Relaxed structures from a DFT study of P substituting for Si at the Σ3 (112)[1-10] symmetric tilt grain boundary in fluorite CoSi2

They can include metastable forms and reference structures, such as a clean host or a free molecule. Learned potentials proposed many of the starting structures, and made any amorphous part.

A slab (Co66PSi131), relaxed in r2SCAN with the first 27 atoms held:
198
Lattice="11.276 0 0 0 9.2068 0 0 0 36.63" pbc="T T F"
Si 0.942 2.056 15.955
Si 4.701 2.056 15.955
Si 8.459 2.056 15.955
Co 0.942 4.343 16.138
Co 4.701 4.343 16.138
Co 8.459 4.343 16.138
Si 0.942 6.712 16.061
Si 4.701 6.712 16.061
Si 8.459 6.712 16.061
Si 2.821 5.323 17.182
Si 6.58 5.323 17.182
Si 10.339 5.323 17.182
Co 2.821 7.716 17.198
Co 6.58 7.716 17.198
Co 10.339 7.716 17.198
Si 2.821 0.9 17.333
Si 6.58 0.9 17.333
Si 10.339 0.9 17.333
Si 0.942 2.677 18.299
Si 4.701 2.677 18.299
Si 8.459 2.677 18.299
Co 0.942 4.953 18.475
Co 4.701 4.953 18.475
Co 8.459 4.953 18.475
Si 0.942 7.269 18.515
Si 4.701 7.269 18.515
Si 8.459 7.269 18.515
P 2.82 6.991 6.322
Co 6.672 4.201 6.458
Co 10.243 4.2 6.458
Si 6.612 6.456 6.519
Si 10.303 6.455 6.519
Si 0.774 4.94 7.393
Si 4.865 4.943 7.394
Co 0.988 7.246 7.393
Co 4.651 7.247 7.392
Co 8.457 7.33 7.408
Si 0.928 0.376 7.536
Si 4.71 0.377 7.536
Si 8.457 0.394 7.526
Si 8.458 5.012 7.482
Co 2.818 5.607 8.198
Co 2.819 1.188 8.469
Co 6.572 1.215 8.464
Co 10.342 1.214 8.465
Si 2.818 3.356 8.536
Si 6.569 8.114 8.465
Si 10.345 8.113 8.465
Si 2.82 8.165 8.477
Si 6.59 3.469 8.569
Si 10.323 3.469 8.57
Si 0.94 1.968 9.603
Si 4.698 1.968 9.601
Si 8.457 1.959 9.602
Co 1.001 4.312 9.568
Co 4.637 4.313 9.567
Si 0.872 6.592 9.588
Si 4.77 6.593 9.588
Si 8.458 6.563 9.574
Co 8.457 4.269 9.654
Si 2.821 0.428 10.648
Si 6.586 0.45 10.641
Si 10.332 0.449 10.641
Co 2.821 7.272 10.57
Co 6.595 7.347 10.643
Co 10.323 7.347 10.643
Si 6.559 5.027 10.676
Si 10.356 5.027 10.675
Si 2.82 4.975 10.767
Si 0.948 8.101 11.712
Si 4.692 8.101 11.711
Si 8.458 8.116 11.729
Co 0.948 1.185 11.758
Co 4.694 1.186 11.758
Co 8.459 1.197 11.773
Si 0.948 3.491 11.757
Si 4.693 3.491 11.757
Si 8.458 3.485 11.797
Si 2.821 6.548 12.798
Si 6.581 6.554 12.81
Si 10.335 6.553 12.81
Si 2.82 1.949 12.872
Si 6.573 1.948 12.864
Si 10.344 1.948 12.864
Co 2.821 4.234 12.896
Co 6.568 4.247 12.851
Co 10.35 4.247 12.851
Si 0.943 0.438 13.913
Si 4.7 0.438 13.913
Si 8.459 0.436 13.918
Si 0.945 5.035 13.931
Si 4.697 5.035 13.93
Si 8.459 5.032 13.92
Co 0.949 7.328 13.875
Co 4.693 7.329 13.875
Co 8.459 7.328 13.892
Si 2.821 8.105 14.909
Si 6.574 8.107 14.906
Si 10.344 8.106 14.906
Si 2.821 3.569 15.041
Si 6.579 3.575 15.02
Si 10.339 3.575 15.02
Co 2.821 1.173 15.103
Co 6.58 1.179 15.098
Co 10.339 1.178 15.098
Co 2.821 1.867 19.336
Co 6.58 1.868 19.337
Co 10.339 1.868 19.337
Si 2.821 8.74 19.43
Si 6.58 8.74 19.43
Si 10.338 8.74 19.431
Si 2.821 4.191 19.54
Si 6.58 4.191 19.541
Si 10.338 4.191 19.541
Si 0.942 1.146 20.528
Si 4.7 1.146 20.528
Si 8.459 1.146 20.528
Si 0.942 5.733 20.593
Si 4.701 5.733 20.593
Si 8.459 5.733 20.593
Co 0.941 8.069 20.587
Co 4.7 8.069 20.587
Co 8.459 8.069 20.587
Si 2.822 2.644 21.592
Si 6.581 2.644 21.592
Si 10.339 2.644 21.592
Co 2.821 4.963 21.674
Co 6.579 4.962 21.675
Co 10.338 4.962 21.675
Si 2.821 7.268 21.681
Si 6.579 7.268 21.681
Si 10.338 7.268 21.681
Co 0.942 1.899 22.687
Co 4.701 1.899 22.687
Co 8.46 1.899 22.688
Si 0.941 4.192 22.744
Si 4.699 4.192 22.744
Si 8.458 4.191 22.744
Si 0.942 8.807 22.757
Si 4.701 8.807 22.757
Si 8.46 8.807 22.756
Si 2.82 1.141 23.799
Si 6.579 1.141 23.799
Si 10.338 1.141 23.799
Si 2.823 5.731 23.841
Si 6.582 5.731 23.841
Si 10.341 5.731 23.841
Co 2.821 8.042 23.846
Co 6.58 8.042 23.846
Co 10.338 8.042 23.846
Si 0.944 2.654 24.879
Si 4.702 2.654 24.879
Si 8.461 2.654 24.879
Co 0.944 4.948 24.91
Co 4.703 4.948 24.91
Co 8.462 4.948 24.91
Si 0.941 7.25 24.913
Si 4.7 7.25 24.913
Si 8.459 7.25 24.912
Co 2.823 1.884 25.982
Co 6.581 1.884 25.983
Co 10.34 1.884 25.983
Si 2.823 4.194 26.006
Si 6.582 4.194 26.006
Si 10.34 4.194 26.006
Si 2.821 8.787 26.012
Si 6.58 8.787 26.012
Si 10.338 8.787 26.012
Si 0.943 1.134 27.055
Si 4.701 1.134 27.055
Si 8.46 1.134 27.055
Si 0.946 5.711 27.058
Si 4.704 5.711 27.058
Si 8.463 5.711 27.058
Co 0.94 8.012 27.099
Co 4.699 8.012 27.099
Co 8.457 8.012 27.098
Si 2.825 2.676 28.141
Si 6.584 2.676 28.141
Si 10.342 2.676 28.141
Co 2.825 4.982 28.183
Co 6.584 4.982 28.183
Co 10.342 4.982 28.183
Si 2.819 7.224 28.188
Si 6.578 7.224 28.188
Si 10.336 7.224 28.188
Si 0.945 4.133 29.139
Si 4.704 4.133 29.139
Si 8.463 4.133 29.139
Si 0.949 8.846 29.145
Si 4.708 8.846 29.145
Si 8.466 8.845 29.145
Co 0.947 1.866 29.246
Co 4.705 1.866 29.246
Co 8.464 1.866 29.246
Si 2.827 1.101 30.135
Si 6.585 1.101 30.135
Si 10.344 1.101 30.135

A slab (Co66PSi131), relaxed in r2SCAN with the first 27 atoms held:
198
Lattice="11.276 0 0 0 9.2068 0 0 0 36.63" pbc="T T F"
Si 0.942 2.056 15.955
Si 4.701 2.056 15.955
Si 8.459 2.056 15.955
Co 0.942 4.343 16.138
Co 4.701 4.343 16.138
Co 8.459 4.343 16.138
Si 0.942 6.712 16.061
Si 4.701 6.712 16.061
Si 8.459 6.712 16.061
Si 2.821 5.323 17.182
Si 6.58 5.323 17.182
Si 10.339 5.323 17.182
Co 2.821 7.716 17.198
Co 6.58 7.716 17.198
Co 10.339 7.716 17.198
Si 2.821 0.9 17.333
Si 6.58 0.9 17.333
Si 10.339 0.9 17.333
Si 0.942 2.677 18.299
Si 4.701 2.677 18.299
Si 8.459 2.677 18.299
Co 0.942 4.953 18.475
Co 4.701 4.953 18.475
Co 8.459 4.953 18.475
Si 0.942 7.269 18.515
Si 4.701 7.269 18.515
Si 8.459 7.269 18.515
Co 2.829 4.247 6.48
Co 6.585 4.154 6.492
Co 10.351 4.154 6.492
P 2.827 6.42 6.539
Si 6.587 6.386 6.556
Si 10.343 6.386 6.555
Si 8.467 4.945 7.441
Co 0.987 7.249 7.393
Co 4.667 7.248 7.394
Co 8.465 7.261 7.422
Si 0.941 0.34 7.508
Si 4.708 0.34 7.509
Si 8.462 0.338 7.519
Si 0.936 4.941 7.46
Si 4.721 4.94 7.46
Co 2.825 1.201 8.444
Co 6.581 1.193 8.451
Co 10.346 1.193 8.45
Si 2.827 8.107 8.491
Si 6.569 8.085 8.464
Si 10.361 8.085 8.463
Si 6.584 3.447 8.586
Si 10.337 3.447 8.587
Si 2.823 3.456 8.562
Si 0.949 1.942 9.59
Si 4.703 1.942 9.59
Si 8.464 1.936 9.589
Co 0.947 4.246 9.638
Co 4.702 4.246 9.638
Co 8.462 4.242 9.641
Si 0.943 6.538 9.572
Si 4.706 6.538 9.573
Si 8.462 6.534 9.581
Si 2.824 0.44 10.634
Si 6.582 0.432 10.632
Si 10.342 0.432 10.631
Co 2.825 7.327 10.631
Co 6.579 7.326 10.636
Co 10.346 7.326 10.635
Si 2.825 5.019 10.69
Si 6.583 5.022 10.684
Si 10.343 5.022 10.683
Si 0.947 8.1 11.716
Si 4.703 8.1 11.716
Si 8.463 8.097 11.713
Co 0.946 1.181 11.762
Co 4.702 1.181 11.763
Co 8.462 1.179 11.762
Si 0.943 3.478 11.794
Si 4.699 3.478 11.794
Si 8.459 3.475 11.796
Si 2.821 6.553 12.81
Si 6.579 6.552 12.811
Si 10.338 6.552 12.811
Si 2.823 1.946 12.86
Si 6.582 1.944 12.857
Si 10.342 1.944 12.857
Co 2.822 4.246 12.871
Co 6.581 4.245 12.867
Co 10.339 4.245 12.867
Si 0.942 0.435 13.913
Si 4.701 0.434 13.913
Si 8.459 0.434 13.912
Si 0.943 5.036 13.927
Si 4.702 5.036 13.927
Si 8.46 5.036 13.928
Co 0.942 7.329 13.886
Co 4.701 7.329 13.886
Co 8.459 7.329 13.886
Si 2.822 8.108 14.909
Si 6.581 8.108 14.908
Si 10.339 8.108 14.908
Si 2.821 3.574 15.03
Si 6.579 3.574 15.027
Si 10.338 3.574 15.027
Co 2.821 1.18 15.097
Co 6.581 1.181 15.096
Co 10.338 1.181 15.096
Co 2.821 1.869 19.336
Co 6.58 1.869 19.336
Co 10.338 1.869 19.336
Si 2.821 8.741 19.431
Si 6.58 8.741 19.431
Si 10.339 8.741 19.431
Si 2.821 4.192 19.542
Si 6.58 4.192 19.542
Si 10.338 4.192 19.542
Si 0.942 1.147 20.528
Si 4.701 1.147 20.528
Si 8.459 1.147 20.528
Si 0.942 5.733 20.593
Si 4.701 5.733 20.593
Si 8.459 5.733 20.593
Co 0.942 8.069 20.587
Co 4.7 8.069 20.587
Co 8.459 8.069 20.587
Si 2.822 2.644 21.592
Si 6.581 2.644 21.592
Si 10.339 2.644 21.592
Co 2.821 4.963 21.676
Co 6.579 4.963 21.676
Co 10.338 4.963 21.676
Si 2.821 7.269 21.681
Si 6.579 7.268 21.681
Si 10.338 7.268 21.681
Co 0.942 1.899 22.687
Co 4.701 1.899 22.687
Co 8.46 1.899 22.687
Si 0.941 4.192 22.745
Si 4.699 4.192 22.745
Si 8.458 4.192 22.745
Si 0.942 8.808 22.757
Si 4.701 8.808 22.757
Si 8.46 8.808 22.757
Si 2.82 1.142 23.799
Si 6.579 1.142 23.799
Si 10.337 1.142 23.799
Si 2.823 5.732 23.842
Si 6.582 5.732 23.842
Si 10.341 5.732 23.842
Co 2.821 8.043 23.847
Co 6.58 8.043 23.846
Co 10.338 8.043 23.846
Si 0.944 2.655 24.879
Si 4.702 2.655 24.879
Si 8.461 2.655 24.879
Co 0.944 4.949 24.911
Co 4.703 4.949 24.911
Co 8.462 4.949 24.911
Si 0.941 7.251 24.913
Si 4.7 7.251 24.913
Si 8.459 7.251 24.913
Co 2.823 1.885 25.983
Co 6.581 1.885 25.983
Co 10.34 1.885 25.983
Si 2.823 4.195 26.007
Si 6.582 4.195 26.007
Si 10.34 4.195 26.007
Si 2.821 8.789 26.012
Si 6.58 8.789 26.012
Si 10.339 8.789 26.012
Si 0.943 1.136 27.056
Si 4.701 1.136 27.056
Si 8.46 1.136 27.056
Si 0.945 5.712 27.059
Si 4.705 5.712 27.059
Si 8.463 5.712 27.059
Co 0.94 8.013 27.1
Co 4.699 8.014 27.1
Co 8.457 8.014 27.098
Si 2.825 2.677 28.142
Si 6.584 2.677 28.142
Si 10.342 2.677 28.142
Co 2.825 4.984 28.184
Co 6.584 4.984 28.184
Co 10.342 4.984 28.184
Si 2.819 7.225 28.189
Si 6.578 7.225 28.189
Si 10.335 7.225 28.189
Si 0.945 4.135 29.14
Si 4.704 4.135 29.14
Si 8.463 4.134 29.14
Si 0.949 8.848 29.146
Si 4.708 8.848 29.146
Si 8.466 8.847 29.146
Co 0.947 1.868 29.247
Co 4.705 1.868 29.247
Co 8.464 1.867 29.247
Si 2.827 1.103 30.136
Si 6.585 1.103 30.136
Si 10.344 1.103 30.136

A slab (Co66PSi131), relaxed in r2SCAN with the first 27 atoms held:
198
Lattice="11.276 0 0 0 9.2068 0 0 0 36.63" pbc="T T F"
Si 0.942 2.056 15.955
Si 4.701 2.056 15.955
Si 8.459 2.056 15.955
Co 0.942 4.343 16.138
Co 4.701 4.343 16.138
Co 8.459 4.343 16.138
Si 0.942 6.712 16.061
Si 4.701 6.712 16.061
Si 8.459 6.712 16.061
Si 2.821 5.323 17.182
Si 6.58 5.323 17.182
Si 10.339 5.323 17.182
Co 2.821 7.716 17.198
Co 6.58 7.716 17.198
Co 10.339 7.716 17.198
Si 2.821 0.9 17.333
Si 6.58 0.9 17.333
Si 10.339 0.9 17.333
Si 0.942 2.677 18.299
Si 4.701 2.677 18.299
Si 8.459 2.677 18.299
Co 0.942 4.953 18.475
Co 4.701 4.953 18.475
Co 8.459 4.953 18.475
Si 0.942 7.269 18.515
Si 4.701 7.269 18.515
Si 8.459 7.269 18.515
Co 2.83 4.143 6.497
Co 6.589 4.143 6.497
Co 10.348 4.144 6.497
Si 2.828 6.379 6.55
Si 6.587 6.379 6.55
Si 10.345 6.379 6.55
Si 0.95 4.951 7.436
Si 4.709 4.951 7.436
Si 8.468 4.951 7.436
Co 0.949 7.265 7.413
Co 4.707 7.265 7.413
Co 8.466 7.265 7.413
Si 0.945 0.35 7.507
Si 4.704 0.35 7.507
Si 8.463 0.351 7.507
Co 2.826 1.199 8.455
Co 6.584 1.199 8.455
Co 10.343 1.199 8.455
Si 2.828 8.098 8.474
Si 6.587 8.098 8.474
Si 10.345 8.098 8.474
Si 2.823 3.449 8.588
Si 6.582 3.449 8.588
Si 10.34 3.449 8.588
Si 0.947 1.939 9.591
Si 4.705 1.939 9.591
Si 8.464 1.939 9.591
Co 0.945 4.247 9.637
Co 4.704 4.247 9.637
Co 8.463 4.247 9.637
Si 0.945 6.539 9.575
Si 4.703 6.539 9.575
Si 8.462 6.539 9.575
Si 2.824 0.436 10.634
Si 6.583 0.436 10.634
Si 10.341 0.436 10.634
Co 2.825 7.33 10.639
Co 6.583 7.33 10.639
Co 10.342 7.33 10.639
Si 2.825 5.027 10.681
Si 6.584 5.027 10.681
Si 10.343 5.027 10.681
Si 0.946 8.101 11.717
Si 4.704 8.101 11.717
Si 8.463 8.101 11.717
Co 0.945 1.183 11.765
Co 4.703 1.182 11.765
Co 8.462 1.182 11.765
Si 0.942 3.477 11.793
Si 4.7 3.477 11.793
Si 8.459 3.477 11.793
Si 2.821 6.554 12.812
Si 6.579 6.554 12.812
Si 10.338 6.554 12.812
Si 2.824 1.946 12.859
Si 6.582 1.946 12.859
Si 10.341 1.946 12.859
Co 2.822 4.247 12.864
Co 6.58 4.247 12.864
Co 10.339 4.247 12.864
Si 0.942 0.435 13.914
Si 4.7 0.435 13.914
Si 8.459 0.435 13.914
Si 0.943 5.037 13.927
Si 4.702 5.037 13.927
Si 8.46 5.037 13.927
Co 0.942 7.33 13.888
Co 4.7 7.33 13.887
Co 8.459 7.33 13.887
Si 2.822 8.109 14.909
Si 6.581 8.109 14.909
Si 10.339 8.109 14.909
Si 2.821 3.575 15.026
Si 6.58 3.575 15.026
Si 10.338 3.575 15.026
Co 2.822 1.182 15.096
Co 6.58 1.182 15.096
Co 10.339 1.182 15.096
Co 2.822 1.87 19.335
Co 6.58 1.87 19.336
Co 10.338 1.87 19.335
Si 2.821 8.742 19.431
Si 6.58 8.741 19.431
Si 10.338 8.742 19.431
Si 2.821 4.194 19.543
Si 6.58 4.194 19.544
Si 10.338 4.194 19.543
Si 0.942 1.148 20.526
Si 4.7 1.148 20.529
Si 8.46 1.148 20.529
Si 0.942 5.735 20.594
Si 4.701 5.734 20.594
Si 8.459 5.734 20.594
Co 0.941 8.07 20.587
Co 4.7 8.071 20.587
Co 8.459 8.071 20.587
Si 2.823 2.647 21.592
Si 6.581 2.646 21.592
Si 10.34 2.647 21.592
Co 2.82 4.965 21.678
Co 6.579 4.964 21.678
Co 10.339 4.966 21.678
Si 2.821 7.271 21.683
Si 6.58 7.269 21.681
Si 10.338 7.271 21.683
Co 0.943 1.901 22.682
Co 4.7 1.902 22.687
Co 8.46 1.902 22.687
Si 4.699 4.195 22.748
Si 8.459 4.196 22.748
Si 0.941 4.196 22.751
Si 0.943 8.811 22.757
Si 4.7 8.81 22.757
Si 8.462 8.811 22.757
Si 2.82 1.147 23.798
Si 6.579 1.144 23.798
Si 10.339 1.147 23.799
Si 2.823 5.736 23.843
Si 6.583 5.732 23.845
Si 10.342 5.736 23.843
Co 6.581 8.044 23.844
Co 2.82 8.046 23.851
Co 10.341 8.046 23.851
Si 0.945 2.659 24.869
Si 4.705 2.657 24.877
Si 8.46 2.657 24.877
Co 0.945 4.959 24.92
Co 4.701 4.952 24.916
Co 8.466 4.952 24.916
Si 0.942 7.264 24.925
Si 4.702 7.252 24.912
Si 8.458 7.252 24.912
Co 2.824 1.893 25.983
Co 6.582 1.887 25.983
Co 10.342 1.893 25.984
Si 2.825 4.202 26.008
Si 6.583 4.199 26.007
Si 10.34 4.202 26.009
Si 2.821 8.797 26.013
Si 6.581 8.788 26.006
Si 10.342 8.797 26.013
Si 0.946 5.73 27.046
Si 0.944 1.149 27.056
Si 4.705 1.136 27.052
Si 8.459 1.135 27.053
Si 4.691 5.706 27.07
Si 8.478 5.706 27.07
Co 0.942 8.029 27.132
Co 4.7 8.014 27.096
Co 8.46 8.014 27.096
Si 2.844 2.673 28.124
Si 6.585 2.677 28.142
Si 10.326 2.673 28.125
Co 2.786 4.972 28.207
Co 6.585 4.983 28.182
Co 10.383 4.973 28.207
Si 2.831 7.224 28.157
Si 6.58 7.224 28.176
Si 10.327 7.224 28.158
Si 4.71 4.144 29.134
Si 8.458 4.144 29.134
P 0.946 4.165 29.131
Si 4.716 8.849 29.146
Si 8.461 8.849 29.147
Co 4.699 1.87 29.249
Co 8.473 1.871 29.248
Co 0.948 1.966 29.222
Si 0.952 8.901 29.173
Si 2.808 1.078 30.118
Si 6.587 1.106 30.137
Si 10.364 1.077 30.118

A slab (Co66PSi131), relaxed in r2SCAN with the first 27 atoms held:
198
Lattice="11.276 0 0 0 9.2068 0 0 0 36.63" pbc="T T F"
Si 0.942 2.056 15.955
Si 4.701 2.056 15.955
Si 8.459 2.056 15.955
Co 0.942 4.343 16.138
Co 4.701 4.343 16.138
Co 8.459 4.343 16.138
Si 0.942 6.712 16.061
Si 4.701 6.712 16.061
Si 8.459 6.712 16.061
Si 2.821 5.323 17.182
Si 6.58 5.323 17.182
Si 10.339 5.323 17.182
Co 2.821 7.716 17.198
Co 6.58 7.716 17.198
Co 10.339 7.716 17.198
Si 2.821 0.9 17.333
Si 6.58 0.9 17.333
Si 10.339 0.9 17.333
Si 0.942 2.677 18.299
Si 4.701 2.677 18.299
Si 8.459 2.677 18.299
Co 0.942 4.953 18.475
Co 4.701 4.953 18.475
Co 8.459 4.953 18.475
Si 0.942 7.269 18.515
Si 4.701 7.269 18.515
Si 8.459 7.269 18.515
Co 2.82 4.175 6.492
Co 6.589 4.166 6.498
Co 10.358 4.175 6.492
Si 2.824 6.405 6.549
Si 10.348 6.404 6.548
Si 6.586 6.398 6.553
Si 0.95 4.986 7.443
Si 4.704 4.961 7.439
Si 8.472 4.961 7.439
Co 0.948 7.324 7.405
Co 4.7 7.282 7.41
Co 8.472 7.282 7.41
P 0.945 0.34 7.493
Si 4.7 0.367 7.516
Si 8.465 0.368 7.515
Co 2.772 1.184 8.443
Co 10.395 1.185 8.441
Co 6.583 1.208 8.457
Si 2.834 8.095 8.495
Si 6.586 8.107 8.475
Si 10.337 8.095 8.495
Si 2.825 3.453 8.58
Si 6.581 3.456 8.588
Si 10.338 3.453 8.58
Si 4.684 1.937 9.577
Si 8.483 1.937 9.578
Si 0.946 1.963 9.621
Co 4.701 4.247 9.634
Co 8.466 4.247 9.634
Co 0.945 4.261 9.632
Si 0.945 6.549 9.565
Si 4.705 6.54 9.573
Si 8.461 6.54 9.573
Si 2.821 0.439 10.637
Si 6.582 0.44 10.632
Si 10.344 0.439 10.636
Co 2.822 7.33 10.638
Co 6.583 7.329 10.637
Co 10.345 7.33 10.638
Si 2.826 5.027 10.683
Si 6.584 5.023 10.682
Si 10.342 5.028 10.683
Si 0.945 8.098 11.728
Si 4.705 8.1 11.716
Si 8.462 8.1 11.716
Co 0.944 1.181 11.767
Co 4.7 1.182 11.759
Co 8.466 1.181 11.758
Si 0.942 3.482 11.79
Si 4.701 3.477 11.79
Si 8.458 3.477 11.789
Si 2.821 6.554 12.813
Si 6.579 6.554 12.811
Si 10.338 6.555 12.812
Si 2.824 1.947 12.859
Si 6.582 1.945 12.852
Si 10.34 1.947 12.86
Co 2.822 4.247 12.865
Co 6.581 4.246 12.865
Co 10.338 4.247 12.865
Si 0.942 0.433 13.914
Si 4.701 0.435 13.91
Si 8.459 0.436 13.91
Si 0.943 5.036 13.927
Si 4.702 5.036 13.926
Si 8.46 5.036 13.927
Co 0.942 7.327 13.893
Co 4.701 7.33 13.887
Co 8.459 7.33 13.887
Si 2.823 8.108 14.909
Si 6.581 8.109 14.909
Si 10.339 8.107 14.909
Si 2.821 3.575 15.027
Si 6.58 3.575 15.026
Si 10.338 3.575 15.027
Co 2.822 1.181 15.096
Co 6.58 1.183 15.093
Co 10.338 1.18 15.096
Co 2.821 1.869 19.336
Co 6.58 1.869 19.336
Co 10.338 1.869 19.336
Si 2.821 8.741 19.431
Si 6.58 8.741 19.431
Si 10.339 8.741 19.431
Si 2.821 4.193 19.542
Si 6.58 4.193 19.542
Si 10.338 4.193 19.542
Si 0.942 1.147 20.528
Si 4.7 1.147 20.529
Si 8.459 1.147 20.529
Si 0.942 5.734 20.593
Si 4.701 5.734 20.593
Si 8.459 5.734 20.593
Co 0.942 8.07 20.587
Co 4.7 8.07 20.587
Co 8.459 8.07 20.587
Si 2.822 2.645 21.592
Si 6.581 2.645 21.592
Si 10.339 2.645 21.592
Co 2.821 4.964 21.675
Co 6.579 4.963 21.676
Co 10.338 4.964 21.675
Si 2.821 7.269 21.681
Si 6.579 7.269 21.681
Si 10.338 7.269 21.681
Co 0.942 1.9 22.687
Co 4.701 1.9 22.688
Co 8.459 1.9 22.688
Si 0.941 4.193 22.745
Si 4.699 4.193 22.745
Si 8.458 4.193 22.745
Si 0.942 8.809 22.756
Si 4.701 8.809 22.756
Si 8.46 8.809 22.756
Si 2.82 1.143 23.799
Si 6.579 1.143 23.799
Si 10.337 1.143 23.799
Si 2.823 5.733 23.842
Si 6.582 5.733 23.842
Si 10.341 5.733 23.842
Co 2.821 8.044 23.846
Co 6.58 8.044 23.846
Co 10.338 8.044 23.846
Si 0.944 2.656 24.878
Si 4.702 2.656 24.879
Si 8.461 2.656 24.879
Co 0.944 4.951 24.911
Co 4.703 4.951 24.911
Co 8.462 4.951 24.911
Si 0.941 7.252 24.913
Si 4.7 7.252 24.913
Si 8.459 7.252 24.913
Co 2.823 1.887 25.983
Co 6.581 1.887 25.983
Co 10.34 1.887 25.983
Si 2.823 4.196 26.006
Si 6.582 4.196 26.006
Si 10.34 4.196 26.006
Si 2.821 8.79 26.012
Si 6.58 8.79 26.012
Si 10.339 8.79 26.012
Si 0.942 1.137 27.055
Si 4.701 1.137 27.055
Si 8.46 1.137 27.055
Si 0.946 5.713 27.058
Si 4.704 5.713 27.058
Si 8.463 5.713 27.058
Co 0.94 8.015 27.099
Co 4.699 8.015 27.099
Co 8.457 8.015 27.098
Si 2.825 2.679 28.142
Si 6.584 2.678 28.142
Si 10.342 2.678 28.142
Co 2.825 4.985 28.184
Co 6.584 4.985 28.183
Co 10.342 4.985 28.184
Si 2.819 7.227 28.188
Si 6.578 7.227 28.188
Si 10.335 7.227 28.188
Si 0.945 4.136 29.139
Si 4.704 4.136 29.139
Si 8.463 4.136 29.139
Si 0.949 8.849 29.146
Si 4.707 8.849 29.146
Si 8.466 8.848 29.145
Co 0.947 1.869 29.246
Co 4.705 1.869 29.246
Co 8.464 1.868 29.246
Si 2.827 1.104 30.135
Si 6.585 1.104 30.135
Si 10.344 1.104 30.135
